Relaxed point defects in SnGaSbO6 (P42nm)

Each is one defect in a periodic cell, named by the atoms that it adds and removes. Nearby atoms may have rearranged, and its site needn't be the most stable one. Unless it was free, the lattice is the bulk crystal's, which may come from another functional.

Sb in place of one O atom (Ga10O59Sb11Sn10, charge +1), loosely relaxed in r2SCAN:
90
Lattice="0 4.6558 9.2856 9.3116 4.6558 0 -4.6558 9.3116 0" pbc="T T T"
Sn 4.645 4.671 0
O 6.06 6.15 0.003
O 3.255 7.875 0.017
Sn 4.67 9.34 0.044
O 3.195 12.545 0.038
O -3.632 8.273 1.346
Sb 2.356 2.302 1.462
O 8.399 5.699 1.452
Sb -2.199 6.934 1.469
Sb 2.35 6.998 1.528
Sb 6.946 7.025 1.513
Sb 2.236 11.608 1.512
O 5.586 3.769 1.582
O 0.977 3.865 1.55
O -0.953 5.479 1.644
O 3.742 5.594 1.586
O 0.959 8.391 1.575
O -0.866 10.173 1.553
O 3.722 10.268 1.604
O 5.661 8.51 1.676
O 3.322 3.252 3.041
O 1.422 6.129 3.041
O 6.067 6.116 3.04
O -1.415 7.9 3.035
O 3.275 7.912 3.041
O 3.135 12.503 3.042
Ga 0.14 4.703 3.08
Ga 4.644 4.669 3.089
O 8.173 7.657 3.081
Ga 0.015 9.3 3.069
Ga 4.581 9.328 3.114
O 1.367 10.712 3.05
O 5.899 10.985 3.053
Ga 4.925 12.751 3.07
Sb -4.243 10.603 3.153
O -0.909 5.461 4.577
O 3.793 5.56 4.644
Sn 2.348 7.008 4.642
O 0.891 8.447 4.63
O 5.579 8.536 4.609
O -0.897 10.153 4.632
O 0.906 13.145 4.647
O 0.975 3.922 4.667
Sn -2.207 6.953 4.713
Sn 6.91 7.01 4.695
O 3.767 10.233 4.654
Sn 2.245 11.621 4.683
Sn -2.256 11.718 4.68
O 5.579 12.965 4.847
O 3.691 14.878 4.806
Sb 0.009 4.682 6.181
O 1.38 6.121 6.197
O 3.294 7.923 6.205
O 7.905 7.938 6.224
Sb 0.012 9.311 6.183
Sb 4.668 9.35 6.199
O 3.244 12.559 6.229
Sb 0.011 13.997 6.193
O -1.346 7.877 6.271
O -3.247 10.701 6.289
O 1.381 10.733 6.252
O 6.097 10.707 6.25
O -1.355 12.556 6.257
Sb 4.638 13.977 6.279
O 1.363 15.44 6.267
O -3.732 13.03 7.649
Ga 2.34 6.993 7.68
O 0.97 8.429 7.67
O 5.59 8.428 7.695
O -0.913 10.219 7.674
O 8.356 10.233 7.656
O 3.727 10.251 7.688
Ga -2.327 11.611 7.716
Ga 2.347 11.664 7.738
Ga 6.97 11.656 7.748
O 5.557 13.033 7.739
O 0.975 13.078 7.665
O -0.926 14.876 7.68
Ga 2.349 16.348 7.739
O 3.718 14.911 7.753
O 1.449 6.105 9.107
Sn 0.009 4.68 9.215
O 3.24 7.851 9.249
O -1.333 12.429 9.227
O 1.432 15.43 9.241
O -1.481 7.919 9.275
Sn 0.024 9.32 9.258
O 1.445 10.808 9.272
Sn 0.032 13.943 9.258
O 6.18 15.348 9.273

Sb in place of one O atom (Ga10O59Sb11Sn10, charge +3), loosely relaxed in r2SCAN:
90
Lattice="0 4.6558 9.2856 9.3116 4.6558 0 -4.6558 9.3116 0" pbc="T T T"
O -1.498 3.225 0.004
Sn 0.035 4.615 0.007
O 3.234 7.921 0.011
O 6.148 10.774 0.017
O 3.189 12.585 0.055
Sb 2.453 2.213 1.475
Sb -2.172 7.009 1.474
Sb 2.37 6.974 1.52
Sb 6.849 7.02 1.481
O -0.705 10.187 1.549
Sb 2.21 11.63 1.515
O 0.825 3.699 1.64
O 5.525 3.736 1.58
O -0.923 5.544 1.613
O 3.778 5.609 1.573
O 8.389 5.678 1.56
O 0.965 8.329 1.571
O -3.667 8.38 1.597
O 5.582 8.489 1.619
O 3.812 10.405 1.642
O 6.029 6.105 3.032
O -1.349 7.9 3.043
O 3.241 7.929 3.038
O 3.071 12.63 3.045
O 3.309 3.316 3.093
Ga 4.642 4.698 3.1
Ga 0.127 4.781 3.066
O 1.487 6.076 3.054
O 7.998 7.73 3.082
Ga 0.084 9.272 3.068
Ga 4.564 9.266 3.088
O 1.425 10.684 3.063
O 6.033 10.854 3.053
Ga 4.812 12.285 3.099
Sb -4.522 10.894 3.163
O 0.882 3.676 4.596
O -0.826 5.482 4.599
O 5.508 8.527 4.607
O -0.86 10.178 4.622
O 3.836 10.355 4.591
O 5.571 13.051 4.627
O 3.833 5.61 4.671
Sn -2.152 6.991 4.702
Sn 2.356 7.014 4.656
Sn 6.797 7.011 4.715
O 0.869 8.416 4.654
Sn 2.211 11.641 4.696
Sn -2.078 11.776 4.727
O 0.848 13.118 4.674
O 3.625 14.871 4.734
O -3.2 10.701 6.13
Sb 0.026 4.619 6.189
O 1.441 6.008 6.18
O 7.874 7.941 6.188
O 3.251 7.983 6.207
Sb 0.024 9.312 6.208
Sb 4.651 9.397 6.184
O 6.101 10.75 6.203
O 3.26 12.578 6.204
Sb 0.018 14.026 6.222
Sb 4.666 13.966 6.202
O -1.375 7.923 6.272
O 1.414 10.703 6.267
O -1.37 12.621 6.34
O 1.396 15.414 6.306
Ga 2.335 6.964 7.692
O 0.929 8.363 7.682
O 5.581 8.438 7.662
O -0.908 10.221 7.705
O 8.391 10.217 7.66
O 3.751 10.295 7.684
Ga -2.333 11.591 7.725
Ga 6.987 11.638 7.729
Ga 2.36 11.667 7.746
O -3.766 12.951 7.665
O 0.981 13.048 7.659
O 5.587 13.075 7.698
O -0.874 14.924 7.711
O 3.784 14.964 7.674
Ga 2.375 16.38 7.739
O 1.467 6.031 9.133
O 3.191 7.865 9.249
O -1.393 12.526 9.226
O 1.525 15.395 9.229
Sn 4.62 9.298 9.265
O 1.487 10.735 9.283
O 6.08 10.748 9.257
Sn 0.096 13.928 9.253
Sn -4.625 13.961 9.251
Sn 4.647 14.048 9.283

Sb in place of one O atom (Ga10O59Sb11Sn10, charge +5), loosely relaxed in r2SCAN:
90
Lattice="0 4.6558 9.2856 9.3116 4.6558 0 -4.6558 9.3116 0" pbc="T T T"
O 1.492 1.439 0.033
O -1.444 3.217 0.023
O 1.47 6.089 0.003
O 3.218 7.924 0.011
Sn -4.615 9.276 0.016
O 6.168 10.748 0.032
O 3.168 12.574 0.051
Sb 2.542 2.425 1.375
Sb -2.161 6.965 1.5
Sb 2.339 7.002 1.513
Sb 6.869 7.044 1.485
Sb 2.2 11.642 1.516
O 0.935 3.591 1.636
O 5.469 3.729 1.572
O -0.882 5.479 1.632
O 3.737 5.586 1.567
O 8.377 5.647 1.587
O -3.671 8.345 1.622
O 0.921 8.391 1.575
O 5.588 8.491 1.616
O -0.947 10.207 1.596
O 3.799 10.404 1.642
O 3.214 3.199 3.033
O 1.469 6.075 3.036
O 6.053 6.133 3.038
O -1.326 7.864 3.048
O 3.227 7.927 3.024
O 1.362 10.7 3.036
O 3.059 12.629 3.045
Ga 4.655 4.726 3.076
Ga 0.143 4.763 3.11
O 8.084 7.719 3.069
Ga 0.047 9.275 3.093
Ga 4.56 9.252 3.08
O 6.056 10.823 3.06
Sb -4.491 10.866 3.122
Ga 4.796 12.219 3.118
O 0.896 3.642 4.603
O -0.814 5.461 4.627
O 3.782 5.55 4.638
Sn 2.35 7.01 4.643
O 5.515 8.533 4.597
O -0.872 10.164 4.633
O 3.841 10.376 4.567
O 0.781 13.086 4.634
O 5.58 13.062 4.607
Sn -2.139 6.981 4.71
Sn 6.827 7.043 4.715
O 0.877 8.423 4.655
Sn 2.184 11.633 4.674
O 3.737 14.932 4.655
Sn -2.094 11.736 4.775
Sb 0.033 4.61 6.218
O 1.442 6.008 6.19
O 7.896 7.924 6.209
O 3.263 7.982 6.178
Sb 0.038 9.302 6.213
Sb 4.655 9.41 6.168
O -3.21 10.695 6.161
O 6.118 10.753 6.208
O 3.226 12.621 6.165
Sb 4.684 13.942 6.203
Sb 0.01 14.022 6.213
O -1.355 7.915 6.278
O 1.409 10.713 6.266
O 1.399 15.401 6.268
O -1.371 12.613 6.356
Ga 2.335 6.972 7.649
O 5.591 8.457 7.645
O 0.944 8.35 7.695
O -0.902 10.212 7.7
O 8.444 10.225 7.709
O 3.76 10.335 7.657
Ga 7.02 11.647 7.729
Ga 2.346 11.695 7.731
O -3.725 12.983 7.71
O 0.961 13.076 7.67
O 5.59 13.062 7.707
O -0.911 14.927 7.706
O 3.771 14.949 7.662
Ga 2.346 16.362 7.741
Ga -2.322 11.58 7.755
O 3.244 7.942 9.137
Sn 4.674 9.382 9.233
Sn 0.041 9.28 9.28
O 6.12 10.779 9.259
O -1.387 12.502 9.259
Sn 0.033 13.951 9.264
Sn 4.64 14.049 9.281
O 1.443 15.421 9.251

Sb in place of one O atom (Ga10O59Sb11Sn10, charge +4, atomic moments summing to 0.8 μB), loosely relaxed in r2SCAN:
90
Lattice="0 4.6558 9.2856 9.3116 4.6558 0 -4.6558 9.3116 0" pbc="T T T"
O -1.472 3.223 0.013
O 1.479 6.089 0
O 3.227 7.926 0.011
O 6.159 10.76 0.024
O 3.178 12.579 0.052
Sb 2.478 2.322 1.431
Sb -2.167 6.989 1.488
Sb 2.355 6.991 1.515
Sb 6.859 7.028 1.48
Sb 2.207 11.638 1.517
O 0.879 3.666 1.628
O 5.503 3.736 1.577
O -0.902 5.516 1.619
O 3.76 5.604 1.571
O 8.389 5.664 1.576
O -3.675 8.356 1.615
O 0.944 8.36 1.571
O 5.584 8.486 1.618
O -0.82 10.193 1.569
O 3.812 10.409 1.646
O 1.478 6.077 3.044
O 6.043 6.117 3.036
O -1.337 7.883 3.046
O 3.231 7.931 3.032
O 1.395 10.691 3.049
O 3.065 12.632 3.047
O 3.265 3.267 3.063
Ga 4.643 4.708 3.085
Ga 0.135 4.77 3.081
O 8.045 7.72 3.075
Ga 0.066 9.273 3.077
Ga 4.564 9.254 3.084
O 6.053 10.831 3.057
Sb -4.508 10.871 3.15
Ga 4.799 12.228 3.114
O 0.89 3.658 4.597
O -0.816 5.471 4.61
Sn 2.353 7.012 4.649
O 5.508 8.527 4.604
O -0.863 10.175 4.626
O 3.845 10.374 4.576
O 5.57 13.048 4.619
O 3.81 5.583 4.653
Sn -2.143 6.984 4.706
Sn 6.812 7.029 4.716
O 0.871 8.419 4.653
Sn 2.195 11.637 4.684
O 0.81 13.1 4.653
O 3.683 14.904 4.698
Sn -2.081 11.761 4.756
O -3.203 10.695 6.146
Sb 0.03 4.615 6.201
O 1.444 6.008 6.186
O 7.883 7.935 6.2
O 3.254 7.988 6.192
Sb 0.032 9.307 6.209
Sb 4.652 9.404 6.177
O 6.114 10.747 6.206
O 3.239 12.602 6.184
Sb 0.014 14.026 6.217
Sb 4.676 13.951 6.207
O -1.366 7.921 6.275
O 1.414 10.706 6.266
O 1.403 15.403 6.286
O -1.374 12.624 6.351
Ga 2.335 6.968 7.674
O 0.937 8.357 7.687
O 5.58 8.443 7.655
O -0.904 10.22 7.699
O 8.418 10.221 7.683
O 3.756 10.316 7.672
Ga -2.328 11.585 7.74
Ga 7.005 11.641 7.73
Ga 2.352 11.684 7.74
O -3.747 12.964 7.685
O 0.968 13.062 7.666
O 5.588 13.064 7.704
O -0.888 14.932 7.706
O 3.779 14.958 7.669
Ga 2.359 16.37 7.741
O 1.475 6.058 9.21
O 3.211 7.9 9.208
O -1.392 12.516 9.242
O 1.488 15.407 9.243
Sn 0.038 9.28 9.282
Sn 4.643 9.338 9.251
O 6.101 10.757 9.257
Sn -4.62 13.943 9.275
Sn 0.062 13.944 9.26
Sn 4.646 14.047 9.283

Sb in place of one Ga atom (Ga9O60Sb11Sn10, charge +2), loosely relaxed in r2SCAN:
90
Lattice="0 4.6558 9.2856 9.3116 4.6558 0 -4.6558 9.3116 0" pbc="T T T"
O 1.457 1.429 0.002
O -1.43 3.181 0.008
Sn 4.66 4.667 0.001
O 1.451 6.099 0.008
O 6.13 6.097 0.011
O -1.463 7.859 0.015
O 3.201 7.871 0.011
Sn 4.631 9.328 0.027
O 6.091 10.77 0.017
O 3.204 12.534 0.007
Sb 2.373 2.343 1.505
Sb -2.284 6.931 1.546
Sb 2.326 6.98 1.549
Sb 6.945 7.031 1.542
Sb 2.286 11.624 1.513
O 0.935 3.697 1.585
O 5.579 3.738 1.592
O -0.906 5.533 1.591
O 3.743 5.577 1.589
O 8.406 5.569 1.584
O -3.745 8.394 1.587
O 0.916 8.391 1.588
O 5.563 8.425 1.605
O -0.922 10.226 1.59
O 3.722 10.268 1.602
O 3.247 3.229 3.04
O 1.412 6.051 3.045
O 6.09 6.053 3.041
O -1.429 7.907 3.045
O 3.245 7.913 3.044
O 7.93 7.874 3.04
O 1.411 10.735 3.045
O 6.042 10.745 3.045
Ga 0.04 4.63 3.079
Ga 4.65 4.664 3.088
Ga 0.01 9.299 3.087
Ga 4.619 9.333 3.101
O -3.244 10.698 3.05
O 3.247 12.579 3.054
Sb 4.657 13.966 3.092
O 0.897 3.741 4.627
O -0.86 5.495 4.62
O 3.784 5.529 4.64
Sn 2.333 6.984 4.642
Sn 6.939 7.034 4.643
O 0.875 8.43 4.64
O 5.52 8.475 4.636
O -0.873 10.185 4.635
O 3.763 10.22 4.646
O 0.877 13.086 4.637
O 5.533 13.084 4.639
O 3.781 14.85 4.638
Sn -2.287 6.929 4.65
Sn 2.28 11.614 4.681
Sn -2.273 11.659 4.675
Sb 0.023 4.634 6.161
O 1.416 6.045 6.217
O -1.429 7.908 6.218
O 3.251 7.911 6.221
O 7.921 7.89 6.211
Sb -0.004 9.296 6.188
Sb 4.637 9.331 6.193
O -3.247 10.697 6.217
O 6.047 10.742 6.224
O 3.251 12.578 6.222
Sb 0.009 13.975 6.189
O 1.424 15.374 6.214
O 1.395 10.709 6.259
O -1.39 12.555 6.258
Sb 4.655 13.966 6.255
Ga 2.338 6.976 7.712
O 0.915 8.36 7.679
O 5.585 8.412 7.679
O -0.93 10.207 7.696
O 8.392 10.226 7.65
O 3.737 10.256 7.695
Ga -2.316 11.616 7.743
Ga 2.323 11.644 7.749
Ga 6.987 11.637 7.73
O -3.726 13.017 7.668
O 0.931 13.049 7.686
O 5.578 13.046 7.722
O -0.917 14.888 7.686
O 3.731 14.91 7.705
Ga 2.316 16.315 7.717
Sn 0.004 4.653 9.213
O 3.22 7.866 9.257
Sn 0.026 9.289 9.282
Sn -0.002 13.956 9.283
O 1.438 15.419 9.26

Sb in place of one Sn atom (Ga10O60Sb11Sn9, charge +1), loosely relaxed in r2SCAN:
90
Lattice="0 4.6558 9.2856 9.3116 4.6558 0 -4.6558 9.3116 0" pbc="T T T"
O 1.416 1.401 0.001
Sn 0.014 4.647 0
Sn 4.642 4.649 -0.001
Sb -4.653 9.31 0.006
Sn 4.646 9.319 0.002
O 3.245 12.565 0.002
O 8.414 5.56 1.525
Sb -2.307 6.967 1.532
Sb 2.331 6.981 1.539
Sb 6.966 6.998 1.527
O -3.753 8.407 1.527
Sb 2.333 2.32 1.555
O 0.921 3.71 1.581
O 5.578 3.73 1.576
O -0.912 5.563 1.586
O 3.735 5.568 1.585
O 0.924 8.394 1.584
O 5.572 8.403 1.586
O -0.918 10.232 1.577
O 3.739 10.254 1.582
Sb 2.328 11.646 1.557
O 6.084 6.047 3.027
O 1.408 6.054 3.039
O -1.425 7.918 3.031
O 3.251 7.908 3.039
O 7.919 7.882 3.027
O -3.251 10.702 3.044
O 6.053 10.742 3.032
O 3.255 12.576 3.045
O 3.249 3.241 3.05
Ga 0.011 4.643 3.083
Ga 4.657 4.65 3.085
Ga 0.003 9.31 3.086
Ga 4.65 9.322 3.086
O 1.41 10.72 3.05
Ga 4.659 13.965 3.102
O 0.88 3.767 4.645
O -0.88 5.53 4.637
O 3.782 5.534 4.637
Sn -2.328 6.986 4.645
Sn 2.331 6.978 4.637
Sn 6.983 6.986 4.638
O 0.875 8.42 4.636
O 5.542 8.441 4.633
O -0.881 10.177 4.646
O 3.789 10.199 4.643
O 0.874 13.085 4.641
O 5.539 13.096 4.647
O 3.781 14.855 4.637
Sn -2.321 11.631 4.654
Sn 2.329 11.642 4.654
Sb 0.002 4.654 6.172
O 1.406 6.048 6.234
O -1.393 7.88 6.239
O 3.253 7.902 6.218
O 7.91 7.916 6.232
Sb 0.01 9.299 6.184
Sb 4.662 9.309 6.185
O -3.259 10.738 6.244
O 1.41 10.712 6.231
O 6.085 10.705 6.237
O -1.424 12.573 6.243
O 3.25 12.568 6.231
Sb 0.001 13.97 6.183
Sb 4.65 13.978 6.189
O 1.409 15.379 6.22
Ga 2.341 6.985 7.715
O 0.927 8.369 7.688
O 5.58 8.385 7.692
O -0.912 10.218 7.686
O 3.735 10.228 7.684
O 8.416 10.211 7.75
Ga -2.299 11.62 7.74
Ga 2.33 11.639 7.729
Ga 6.962 11.656 7.734
O 0.926 13.051 7.684
O 5.572 13.056 7.687
O -0.918 14.894 7.691
O 3.733 14.907 7.69
Ga 2.323 16.296 7.717
O -3.756 13.064 7.751
O 3.184 7.837 9.282
O -1.448 7.86 9.278
O 1.455 10.756 9.282
O 6.102 10.756 9.28
O -1.441 12.52 9.283
O 3.205 12.521 9.283
Sn 0.019 13.973 9.284
O 1.477 15.44 9.283
O 6.109 15.417 9.282

Sn in place of one O atom (Ga10O59Sb10Sn11, charge +2), loosely relaxed in r2SCAN:
90
Lattice="0 4.6558 9.2856 9.3116 4.6558 0 -4.6558 9.3116 0" pbc="T T T"
O 3.188 3.201 0.022
Sn 0.006 4.596 0.016
Sn 9.157 4.705 0.006
O 1.434 6.033 0.003
O 3.157 7.776 -0.001
O 6.058 10.715 0.005
O 1.444 10.782 0.016
O 3.131 12.562 0.012
Sn 4.53 9.248 0.056
Sn 0.184 9.256 0.072
O -0.901 5.625 1.525
Sb -2.339 7.011 1.482
Sb 6.949 7.003 1.519
O -3.776 8.386 1.491
Sb 2.36 2.256 1.557
O 0.914 3.631 1.561
O 5.555 3.701 1.588
O 3.744 5.526 1.57
O 8.394 5.633 1.591
Sb 2.339 6.893 1.563
O 0.933 8.288 1.641
O 5.528 8.365 1.585
O -0.863 10.214 1.571
O 3.686 10.206 1.618
Sb 2.31 11.627 1.56
Ga -0.016 4.637 3.045
O 6.034 6.075 2.999
O 3.25 7.847 3.046
O -1.441 7.919 2.994
O 7.862 7.97 2.996
O -3.213 10.672 3.047
O 1.387 10.65 3.031
O 6.065 10.695 2.963
O 3.223 12.529 3.028
Ga 4.653 13.94 3.025
O 3.25 3.24 3.052
Ga 4.672 4.637 3.063
O 1.442 5.949 3.06
Ga -0.015 9.263 3.091
Ga 4.649 9.29 3.081
O 5.438 13.011 4.51
O 3.657 14.831 4.457
O 0.803 3.747 4.647
O -0.895 5.599 4.585
O 3.892 5.555 4.631
Sn 2.374 6.896 4.644
Sn 6.969 7.011 4.576
O 0.872 8.287 4.629
O 5.529 8.434 4.636
O -0.825 10.169 4.646
O 3.784 10.155 4.63
Sn 2.309 11.54 4.608
Sn 6.909 11.655 4.583
O 0.913 13.029 4.595
Sn -2.284 11.68 4.667
Sb -0.129 4.691 6.112
Sb 0.047 9.21 6.137
Sb 4.416 13.908 6.064
Sb 0.187 13.972 6.131
O -1.471 7.928 6.185
O 3.246 7.892 6.212
O 7.861 7.911 6.199
Sb 4.668 9.311 6.179
O 1.409 10.627 6.222
O 6.037 10.739 6.219
O 3.158 12.457 6.224
O 1.5 15.372 6.213
O 1.525 5.865 6.316
O -1.372 12.792 6.277
Sn -2.824 10.625 7.303
O -0.879 10.136 7.649
O 8.364 10.275 7.643
O -3.9 12.961 7.643
Ga 2.378 7.159 7.737
O 0.893 8.31 7.681
O 5.56 8.35 7.67
O 3.723 10.18 7.69
Ga 2.29 11.532 7.742
Ga 6.945 11.659 7.72
O 0.979 13.023 7.691
O -0.827 14.912 7.718
Ga 2.336 16.307 7.748
O 5.709 13.152 7.83
Ga -2.224 13.668 7.774
O 3.638 14.902 7.826
O 1.572 5.903 9.153
O -1.47 12.666 9.231
O -1.424 7.823 9.279
Sn 4.684 9.286 9.284
O 6.119 10.73 9.265

Sn in place of one O atom (Ga10O59Sb10Sn11, charge +4), loosely relaxed in r2SCAN:
90
Lattice="0 4.6558 9.2856 9.3116 4.6558 0 -4.6558 9.3116 0" pbc="T T T"
O 1.487 1.433 0.02
O -1.449 3.235 0.01
O 3.206 7.943 0.024
Sn -4.633 9.281 0.011
Sn 4.656 9.383 0.001
O 6.169 10.75 0.027
O 3.172 12.555 0.036
Sb 2.485 2.409 1.42
O 8.369 5.619 1.541
Sb -2.164 6.973 1.497
Sb 2.327 6.998 1.519
Sb 6.92 7.027 1.498
Sb 2.199 11.654 1.513
O 0.945 3.667 1.604
O 5.48 3.738 1.569
O -0.879 5.508 1.617
O 3.738 5.604 1.569
O -3.694 8.324 1.639
O 0.905 8.385 1.573
O 5.592 8.464 1.606
O -0.936 10.219 1.598
O 3.83 10.432 1.671
O 3.24 3.243 3.034
O 1.447 6.072 3.039
O 6.056 6.125 3.039
O -1.34 7.882 3.046
O 3.207 7.939 3.03
O 1.376 10.691 3.035
O 3.044 12.644 3.047
Ga 0.109 4.713 3.104
Ga 4.651 4.729 3.075
O 8.082 7.734 3.054
Ga 4.598 9.21 3.082
Ga 0.036 9.283 3.089
Sn -4.407 10.712 3.114
O 6.091 10.782 3.058
Ga 4.761 12.118 3.124
O 3.872 10.397 4.546
O 0.905 3.69 4.628
O -0.816 5.48 4.63
O 3.783 5.568 4.64
Sn 2.333 7.004 4.647
O 5.522 8.501 4.613
O -0.862 10.183 4.634
O 5.568 13.042 4.592
O 0.783 13.091 4.637
Sn -2.138 6.989 4.708
Sn 6.897 7.028 4.691
O 0.864 8.424 4.655
Sn 2.182 11.642 4.676
Sn -2.132 11.736 4.745
O 3.748 14.9 4.695
Sb 0.035 4.624 6.212
O 1.443 6.028 6.21
O 7.897 7.936 6.218
O 3.25 8 6.177
Sb 0.03 9.312 6.213
Sb 4.668 9.4 6.171
O -3.2 10.685 6.173
O 6.121 10.75 6.208
O 3.225 12.605 6.18
Sb 4.672 13.948 6.197
Sb 0.011 14.03 6.206
O -1.37 7.931 6.28
O 1.419 10.707 6.262
O -1.378 12.617 6.329
O 1.409 15.405 6.251
Ga 2.338 6.988 7.676
O 0.942 8.364 7.691
O 5.583 8.444 7.655
O -0.897 10.235 7.697
O 8.438 10.234 7.699
O 3.763 10.332 7.658
Ga -2.328 11.593 7.742
Ga 7.012 11.646 7.741
Ga 2.349 11.703 7.736
O -3.731 12.99 7.709
O 0.948 13.078 7.67
O 5.579 13.054 7.699
O -0.905 14.939 7.698
O 3.772 14.942 7.677
Ga 2.347 16.351 7.729
O 3.237 7.924 9.184
Sn 4.664 9.378 9.242
Sn 0.04 9.294 9.275
O 1.473 10.761 9.275
O 6.116 10.78 9.268
O -1.407 12.525 9.252
Sn 0.022 13.964 9.265
O 1.455 15.409 9.255

Sn in place of one O atom (Ga10O59Sb10Sn11, charge +6), loosely relaxed in r2SCAN:
90
Lattice="0 4.6558 9.2856 9.3116 4.6558 0 -4.6558 9.3116 0" pbc="T T T"
O -1.506 3.231 0.012
O 6.244 6.033 0.021
O -1.432 7.837 0.031
O 3.215 7.832 0.036
Sn 4.704 9.3 0.027
O 1.441 10.637 0.04
O 6.084 10.809 0
O 3.062 12.425 0.004
Sn 4.418 13.815 0.042
Sn 4.909 4.592 0.06
Sn -0.182 4.703 0.081
Sn 0.027 9.222 0.069
O 3.743 5.429 1.515
Sb 2.358 6.873 1.522
O -3.727 8.471 1.55
O -0.997 10.27 1.547
O 0.872 3.68 1.563
O 8.493 5.645 1.578
Sb -2.371 7.009 1.569
Sb 7.009 6.992 1.581
O 0.905 8.252 1.6
O 5.583 8.347 1.594
O 3.757 10.185 1.596
Sb 2.306 11.498 1.596
O 0.834 12.856 1.641
O -0.94 5.617 1.663
Sb 2.388 2.449 1.756
O 1.449 5.97 3.021
O 6.115 5.975 3.031
O 3.285 7.847 2.985
O 6.013 10.727 3.044
O 3.237 12.507 3.035
Ga -0.034 4.642 3.132
Ga 4.701 4.655 3.126
O -1.457 7.936 3.057
O 7.899 7.892 3.079
Ga -0.034 9.251 3.096
Ga 4.679 9.274 3.076
O 1.41 10.587 3.095
O -3.236 10.74 3.099
Ga 4.662 13.943 3.109
O 3.234 3.346 3.201
O -0.949 5.507 4.644
Sn 2.342 7.029 4.556
O 5.536 8.309 4.628
O -0.906 10.243 4.627
Sn 2.373 11.548 4.65
Sn 6.944 11.619 4.634
O 0.784 3.726 4.688
O 3.83 5.593 4.686
Sn 7.021 6.906 4.66
O 0.826 8.407 4.666
O 3.806 10.085 4.693
O 0.883 12.969 4.657
O 5.541 13.087 4.663
O 3.822 14.826 4.659
Sn -2.396 11.649 4.754
O 1.31 6.015 5.994
Sb -0.163 9.3 6.127
Sb 0.035 13.897 6.144
Sb -0.126 4.621 6.177
O -1.475 7.89 6.23
Sb 4.814 9.231 6.16
O 3.273 12.519 6.202
Sb 4.686 13.96 6.206
O 1.434 15.28 6.231
O 7.873 7.854 6.327
O 6.134 10.642 6.268
O -3.286 10.771 6.349
O -1.439 12.59 6.277
O 3.107 7.995 6.37
O 1.502 10.512 6.369
O -0.839 5.67 7.734
Sn 2.174 6.513 7.661
O 0.787 8.232 7.718
O 5.529 8.231 7.708
Ga 2.284 9.322 7.725
O -0.921 10.228 7.685
O 3.877 10.19 7.747
Ga 2.387 11.986 7.738
O 0.87 12.998 7.695
O 5.55 12.99 7.705
O -0.828 14.809 7.714
O 3.703 14.786 7.717
Ga -2.3 11.675 7.786
Ga 6.969 11.663 7.751
O -3.549 13.434 7.807
Ga 2.287 16.114 7.755
O 1.548 10.55 9.145
O 2.883 7.694 9.186

Sn in place of one O atom (Ga10O59Sb10Sn11, charge +3, atomic moments summing to 0.8 μB), loosely relaxed in r2SCAN:
90
Lattice="0 4.6558 9.2856 9.3116 4.6558 0 -4.6558 9.3116 0" pbc="T T T"
O 3.183 3.207 0.011
Sn -0.008 4.606 0.016
Sn 9.146 4.694 0.023
O 1.446 6.022 0.005
O 6.063 10.688 0.02
Sn 0.187 9.24 0.063
Sn 4.532 9.245 0.053
Sb 2.359 2.252 1.536
O 0.896 3.613 1.547
O -0.902 5.634 1.533
Sb -2.34 7.019 1.495
Sb 6.948 7.002 1.524
O -3.786 8.384 1.511
O 5.559 3.691 1.574
O 3.768 5.547 1.567
O 8.399 5.64 1.603
Sb 2.34 6.894 1.561
O 0.917 8.271 1.641
O 5.516 8.35 1.583
O -0.857 10.217 1.554
O 3.708 10.219 1.613
Sb 2.317 11.626 1.559
O 3.25 3.252 3.015
Ga -0.011 4.629 3.042
O 6.069 6.046 3.016
O -1.456 7.937 3.008
O 3.241 7.854 3.046
O 7.861 7.963 3.004
O 1.394 10.645 3.024
O -3.208 10.666 3.038
O 6.062 10.704 2.979
O 3.224 12.544 3.042
Ga 4.679 4.639 3.059
O 1.45 5.937 3.057
Ga -0.019 9.266 3.086
Ga 4.65 9.288 3.085
Ga 4.653 13.948 3.056
O 3.874 5.535 4.636
O -0.875 5.594 4.583
Sn 2.366 6.898 4.638
Sn 6.977 7 4.59
O 0.858 8.297 4.627
O 5.524 8.418 4.634
O 3.795 10.166 4.63
Sn 2.305 11.535 4.609
Sn 6.929 11.642 4.593
Sn -2.282 11.701 4.613
O 0.89 13.005 4.597
O 5.469 13.043 4.583
O 3.748 14.866 4.559
O 0.802 3.729 4.655
O -0.851 10.187 4.655
Sb -0.132 4.686 6.117
Sb 0.032 9.217 6.136
Sb 4.459 13.855 6.122
Sb 0.166 13.95 6.13
O -1.461 7.914 6.195
O 3.235 7.9 6.199
O 7.842 7.926 6.208
Sb 4.671 9.306 6.172
O 1.41 10.622 6.218
O 6.051 10.723 6.217
O 3.156 12.467 6.226
O 1.501 15.342 6.211
O 1.526 5.861 6.328
O -1.428 12.763 6.291
Sn -2.796 10.778 7.341
O -0.89 10.156 7.645
O -3.89 12.944 7.648
Ga 2.371 7.199 7.723
O 0.874 8.321 7.683
O 5.544 8.337 7.669
O 3.729 10.184 7.683
O 8.376 10.268 7.657
Ga 2.285 11.516 7.741
Ga 6.951 11.644 7.714
O 0.957 12.994 7.679
O 5.627 13.129 7.738
O -0.807 14.914 7.706
O 3.718 14.914 7.74
Ga 2.316 16.305 7.731
Ga -2.25 13.749 7.795
O 1.571 5.896 9.137
O -1.498 12.668 9.22
O -1.476 7.86 9.265
Sn 4.683 9.291 9.28
O 6.126 10.73 9.26
O 3.139 12.456 9.275
O 1.499 15.388 9.284
O 3.141 17.19 9.282
